Relaxed structures from a DFT study of Al(NMe2)3 adsorbed on bare monoclinic HfO2(-111)

They can include metastable forms and reference structures, such as a clean host or a free molecule. Learned potentials proposed many of the starting structures, and made any amorphous part.

A slab (AlC6H18Hf36N3O72), relaxed in r2SCAN+rVV10 with the first 36 atoms held:
136
Lattice="11.8704 0 0 -4.9449 11.0328 0 0 0 33" pbc="T T F"
O 7.925 3.174 5
O 2.319 6.852 5
O -3.286 10.529 5
O 10.59 0.415 5.448
O 4.985 4.093 5.448
O -0.62 7.771 5.448
O 4.385 0.5 5.553
O -1.22 4.177 5.553
O 5.045 7.855 5.553
O 8.164 0.628 5.949
Hf 9.442 2.306 5.904
O 2.559 4.306 5.949
Hf 3.837 5.984 5.904
O -3.046 7.983 5.949
Hf -1.768 9.662 5.904
O 1.771 1.988 6.135
O 8.036 5.665 6.135
O 2.431 9.343 6.135
Hf 3.791 2.556 6.16
Hf -1.815 6.234 6.16
Hf 4.451 9.911 6.16
Hf 6.25 0.095 6.445
Hf 0.579 0.316 6.425
Hf 0.645 3.773 6.445
Hf 6.844 3.994 6.425
Hf 6.91 7.45 6.445
Hf 1.239 7.671 6.425
O 5.826 2.099 6.943
O 0.221 5.776 6.943
O 6.486 9.454 6.943
O -0.571 2.208 7.154
O 5.695 5.886 7.154
O 0.089 9.564 7.154
O 8.513 3.061 7.492
O 2.908 6.738 7.492
O -2.697 10.416 7.492
O 3.74 2.89 8.127
O -1.874 6.578 8.132
O 4.399 10.246 8.131
O 6.636 0.182 8.501
O 1.028 3.857 8.495
O 7.305 7.536 8.503
O 0.224 0.258 8.733
O 6.493 3.941 8.732
O 0.887 7.629 8.737
Hf 5.491 2.025 9.03
Hf 6.151 9.372 9.03
Hf -0.136 5.718 9.053
O 4.213 0.435 9.204
O -1.395 4.105 9.189
O 4.878 7.784 9.188
Hf -0.285 2.243 9.263
Hf 5.989 5.922 9.274
Hf 0.365 9.605 9.309
Hf 8.54 3.539 9.5
Hf 2.938 7.207 9.479
Hf -2.671 10.896 9.491
O 9.643 1.668 9.573
O 4.046 5.347 9.57
O -1.574 9.04 9.59
Hf 8.377 0.084 9.733
Hf 2.765 3.759 9.723
Hf -2.808 7.415 9.777
O 1.757 1.842 10.027
O 2.436 9.188 10.035
O 8.024 5.51 10.055
O 7.218 1.915 10.281
O 1.628 5.602 10.255
O -3.985 9.277 10.286
O 4.521 2.885 10.641
O 5.17 10.227 10.646
O -1.098 6.556 10.655
O -0.269 2.723 11.27
O 6.004 6.404 11.286
O 0.42 10.077 11.317
O 8.82 3.555 11.617
O 3.233 7.259 11.605
O -2.388 10.973 11.637
O 2.419 3.693 11.8
O 3.081 11.027 11.827
O -3.195 7.341 11.874
Hf 2.105 9.087 12.237
Hf 1.385 1.806 12.318
Hf 7.599 1.993 12.331
Hf 7.686 5.454 12.348
Hf 1.987 5.679 12.302
Hf -3.619 9.367 12.309
O 0.891 7.458 12.532
O 0.201 0.123 12.595
Hf 4.463 3.257 12.598
O 6.48 3.782 12.625
Hf 5.115 10.581 12.613
O 0.093 5.13 12.798
Hf -1.143 6.917 12.755
O 5.7 1.452 12.9
Hf -1.201 3.483 12.859
Hf 5.086 7.147 12.876
O 6.358 8.837 12.879
Hf -0.636 10.911 12.915
O -1.731 8.981 13.107
O 9.456 1.588 13.23
O 3.864 5.28 13.211
O 3.248 1.754 13.285
O -2.35 5.31 13.347
O 3.916 9.034 13.312
O 0.313 2.598 13.771
O 6.593 6.266 13.782
O 0.997 9.79 13.807
N -0.617 7.324 15.014
H 1.316 6.451 15.117
H -3.006 9.85 15.05
Al 0.149 9.11 15.205
N -1.047 10.641 15.179
H -2.691 7.743 15.257
H 2.014 0.57 15.353
H -0.021 5.313 15.384
H 5.614 0.765 15.648
C 0.327 6.333 15.573
H 2.809 10.084 15.617
C -2.457 10.638 15.572
H 4.072 1.645 15.744
C -1.897 7.18 15.75
H -2.21 6.133 15.769
C 4.566 0.687 15.94
H 0.463 6.463 16.65
N 1.252 9.116 16.634
C 2.525 9.798 16.632
H -2.577 10.447 16.647
H -1.824 7.532 16.786
H 4.531 0.49 17.018
H 3.33 9.159 17.031
H 2.512 10.711 17.255
H -0.115 8.269 17.993
C 0.875 8.734 17.972
H 1.581 8.014 18.418
H 0.838 9.6 18.656

A slab (AlC6H18Hf36N3O72), relaxed in r2SCAN+rVV10 with the first 36 atoms held:
136
Lattice="11.8704 0 0 -4.9449 11.0328 0 0 0 33" pbc="T T F"
O 7.925 3.174 5
O 2.319 6.852 5
O -3.286 10.529 5
O 10.59 0.415 5.448
O 4.985 4.093 5.448
O -0.62 7.771 5.448
O 4.385 0.5 5.553
O -1.22 4.177 5.553
O 5.045 7.855 5.553
O 8.164 0.628 5.949
Hf 9.442 2.306 5.904
O 2.559 4.306 5.949
Hf 3.837 5.984 5.904
O -3.046 7.983 5.949
Hf -1.768 9.662 5.904
O 1.771 1.988 6.135
O 8.036 5.665 6.135
O 2.431 9.343 6.135
Hf 3.791 2.556 6.16
Hf -1.815 6.234 6.16
Hf 4.451 9.911 6.16
Hf 6.25 0.095 6.445
Hf 0.579 0.316 6.425
Hf 0.645 3.773 6.445
Hf 6.844 3.994 6.425
Hf 6.91 7.45 6.445
Hf 1.239 7.671 6.425
O 5.826 2.099 6.943
O 0.221 5.776 6.943
O 6.486 9.454 6.943
O -0.571 2.208 7.154
O 5.695 5.886 7.154
O 0.089 9.564 7.154
O 8.513 3.061 7.492
O 2.908 6.738 7.492
O -2.697 10.416 7.492
O 3.739 2.892 8.126
O -1.871 6.589 8.137
O 4.398 10.266 8.125
O 6.64 0.183 8.498
O 1.034 3.855 8.493
O 7.303 7.535 8.503
O 0.225 0.266 8.734
O 6.496 3.946 8.73
O 0.886 7.623 8.733
Hf 5.488 2.014 9.025
Hf -0.128 5.713 9.027
Hf 6.147 9.385 9.069
O 4.206 0.43 9.196
O -1.391 4.109 9.168
O 4.871 7.778 9.169
Hf -0.294 2.242 9.265
Hf 5.986 5.927 9.265
Hf 0.38 9.607 9.272
Hf 8.541 3.557 9.487
Hf 2.937 7.22 9.494
Hf -2.681 10.85 9.494
O 9.655 1.686 9.609
O 4.041 5.347 9.573
O -1.552 9.023 9.584
Hf 2.773 3.774 9.717
Hf 8.403 0.062 9.758
Hf -2.855 7.457 9.779
O 1.766 1.822 10.034
O 8.029 5.531 10.05
O 2.417 9.193 10.049
O 7.229 1.932 10.27
O 1.609 5.595 10.27
O -3.975 9.278 10.298
O 4.519 2.886 10.629
O 5.122 10.188 10.635
O -1.099 6.537 10.659
O -0.2 2.813 11.284
O 6.017 6.431 11.267
O 0.428 10.132 11.274
O 8.868 3.618 11.6
O 3.231 7.225 11.594
O -2.372 10.944 11.645
O 2.424 3.678 11.803
O 8.034 0.018 11.871
O -3.183 7.389 11.882
Hf 1.481 1.727 12.191
Hf 7.596 2.038 12.293
Hf 7.69 5.506 12.341
Hf 2.012 5.664 12.323
Hf 2.079 9.125 12.317
O 0.148 0.154 12.353
Hf -3.576 9.421 12.494
Hf 4.478 3.261 12.586
O 6.496 3.829 12.569
Hf -1.114 6.894 12.615
O 0.894 7.44 12.6
Hf 5.086 10.603 12.717
Hf -1.224 3.466 12.827
Hf 5.076 7.182 12.839
O 6.345 8.862 12.845
O 5.715 1.513 12.9
Hf -0.488 10.831 12.882
O 0.152 5.075 12.962
O 9.469 1.707 13.133
O -1.567 8.894 13.101
O 3.267 1.74 13.249
O 3.874 5.273 13.212
O -2.315 5.339 13.325
O 3.893 8.985 13.293
O 6.593 6.309 13.773
O 1.029 9.952 13.771
O 0.261 2.242 13.852
N -3.389 10.406 14.72
H 7.628 8.408 14.759
Al 0.203 0.825 15.016
N 5.436 10.927 15.032
H -1.292 10.282 15.144
H 2.969 0.921 15.181
H 5.823 8.837 15.235
C -3.569 9.058 15.329
H 8.375 0.504 15.449
H -2.598 8.559 15.38
C -2.169 10.908 15.399
H 9.558 1.828 15.461
C 9.403 0.784 15.715
C 5.291 9.634 15.741
H 1.275 3.393 15.79
H 4.233 9.362 15.771
H -3.967 9.115 16.348
H -2.267 10.812 16.486
N 0.542 1.61 16.61
C 1.227 2.874 16.749
H 9.511 0.686 16.801
H 5.651 9.693 16.774
H 2.261 2.749 17.12
H 0.718 3.536 17.467
H 6.9 10.991 17.783
C 0.461 0.932 17.879
H 1.454 0.757 18.33
H -0.116 1.51 18.62
